Relaxed crystal structures

InGe2SbTe6 (R3), relaxed in r2SCAN+rVV10:
{"group": "R3", "cell": {"a": 7.172, "c": 21.624}, "sites": [["In", "3a", 0, 0, 0.6667], ["Sb", "3a", 0, 0, 0.3332], ["Ge", "3a", 0, 0, 0.0558], ["Ge", "3a", 0, 0, 0.9443], ["Te", "9b", 0.3497, 0.0097, 0.0904], ["Te", "9b", 0.3494, 0.3408, 0.9096]]}

GaGe2SbTe6 (R3), relaxed in r2SCAN+rVV10:
{"group": "R3", "cell": {"a": 7.081, "c": 21.353}, "sites": [["Ga", "3a", 0, 0, 0.6667], ["Sb", "3a", 0, 0, 0.3329], ["Ge", "3a", 0, 0, 0.0558], ["Ge", "3a", 0, 0, 0.943], ["Te", "9b", 0.3631, 0.0253, 0.0886], ["Te", "9b", 0.3636, 0.3403, 0.9107]]}

BiGaGe2Te6 (R3), relaxed in r2SCAN+rVV10:
{"group": "R3", "cell": {"a": 7.145, "c": 21.4}, "sites": [["Ga", "3a", 0, 0, 0.6667], ["Bi", "3a", 0, 0, 0.3332], ["Ge", "3a", 0, 0, 0.0553], ["Ge", "3a", 0, 0, 0.9427], ["Te", "9b", 0.3626, 0.0326, 0.0888], ["Te", "9b", 0.3641, 0.333, 0.9105]]}

GaGe2AsTe6 (R3), relaxed in r2SCAN+rVV10:
{"group": "R3", "cell": {"a": 6.956, "c": 21.202}, "sites": [["Ga", "3a", 0, 0, 0.6667], ["As", "3a", 0, 0, 0.3322], ["Ge", "3a", 0, 0, 0.0565], ["Ge", "3a", 0, 0, 0.9436], ["Te", "9b", 0.3641, 0.0091, 0.0868], ["Te", "9b", 0.3624, 0.3567, 0.9124]]}

TlBiGe2Te6 (R3), relaxed in r2SCAN+rVV10:
{"group": "R3", "cell": {"a": 7.261, "c": 21.554}, "sites": [["Tl", "3a", 0, 0, 0.6667], ["Bi", "3a", 0, 0, 0.3312], ["Ge", "3a", 0, 0, 0.0552], ["Ge", "3a", 0, 0, 0.942], ["Te", "9b", 0.3389, 0.002, 0.0925], ["Te", "9b", 0.3423, 0.335, 0.9052]]}

BiGa2Ge4SbTe12 (P1), relaxed in r2SCAN+rVV10:
{"group": "P1", "cell": {"a": 7.111, "b": 12.326, "c": 8.218, "alpha": 75.54, "beta": 115.6, "gamma": 89.99}, "sites": [["Ga", "1a", 0.5, 0.1667, 0], ["Ga", "1a", 0, 0.6638, 0.0003], ["Sb", "1a", -0.0009, 0.3322, -0.0017], ["Bi", "1a", 0.4996, 0.8321, -0.0002], ["Ge", "1a", 0.0831, 0.9714, 0.1672], ["Ge", "1a", 0.5832, 0.4702, 0.1664], ["Ge", "1a", 0.9135, 0.0277, 0.8287], ["Ge", "1a", 0.415, 0.5266, 0.8282], ["Te", "1a", 0.4813, 0.9705, 0.2677], ["Te", "1a", 0.9815, 0.4671, 0.265], ["Te", "1a", 0.937, 0.1234, 0.2646], ["Te", "1a", 0.4366, 0.6192, 0.2677], ["Te", "1a", 0.9845, 0.7724, 0.2687], ["Te", "1a", 0.476, 0.2735, 0.2639], ["Te", "1a", 0.0603, 0.2128, 0.7331], ["Te", "1a", 0.5627, 0.7103, 0.7305], ["Te", "1a", 0.5149, 0.0589, 0.7308], ["Te", "1a", 0.0164, 0.5549, 0.7329], ["Te", "1a", 0.0165, 0.8618, 0.7301], ["Te", "1a", 0.5241, 0.3611, 0.733]]}

GaSi2AsTe6 (R3), relaxed in r2SCAN+rVV10:
{"group": "R3", "cell": {"a": 6.895, "c": 21.261}, "sites": [["Ga", "3a", 0, 0, 0.6667], ["As", "3a", 0, 0, 0.3326], ["Si", "3a", 0, 0, 0.0539], ["Si", "3a", 0, 0, 0.9459], ["Te", "9b", 0.3548, 0.0077, 0.0861], ["Te", "9b", 0.3537, 0.348, 0.9133]]}

GaGe2SbTe6 (P312), relaxed in r2SCAN+rVV10:
{"group": "P312", "cell": {"a": 7.082, "c": 7.219}, "sites": [["Ga", "1e", "2/3", "1/3", 0], ["Sb", "1c", "1/3", "2/3", 0], ["Ge", "2g", 0, 0, 0.1664], ["Te", "6l", 0.3624, 0.0237, 0.263]]}

GaGe2SbTe6 (P1), relaxed in r2SCAN+rVV10:
{"group": "P1", "cell": {"a": 7.195, "b": 7.171, "c": 7.944, "alpha": 99.35, "beta": 70.77, "gamma": 119.97}, "sites": [["Ga", "1a", 0.5386, 0.3333, 0.3915], ["Sb", "1a", 0.3563, 0.6782, 0.9779], ["Ge", "1a", 0.9407, 0.0046, 0.2042], ["Ge", "1a", 0.0427, -0.0104, 0.8774], ["Te", "1a", 0.2254, 0.963, 0.3112], ["Te", "1a", 0.9331, 0.3599, 0.3268], ["Te", "1a", 0.5441, 0.6836, 0.329], ["Te", "1a", 0.4375, 0.3237, 0.7584], ["Te", "1a", 0.7598, 0.0133, 0.7646], ["Te", "1a", 0.0573, 0.6365, 0.7937]]}

GaGe2SbTe6 (P-31c), relaxed in r2SCAN+rVV10:
{"group": "P-31c", "cell": {"a": 7.085, "c": 14.263}, "sites": [["Ga", "2d", "2/3", "1/3", 0.25], ["Sb", "2c", "1/3", "2/3", 0.25], ["Ge", "4e", 0, 0, 0.3343], ["Te", "12i", 0.3629, 0.0248, 0.3832]]}
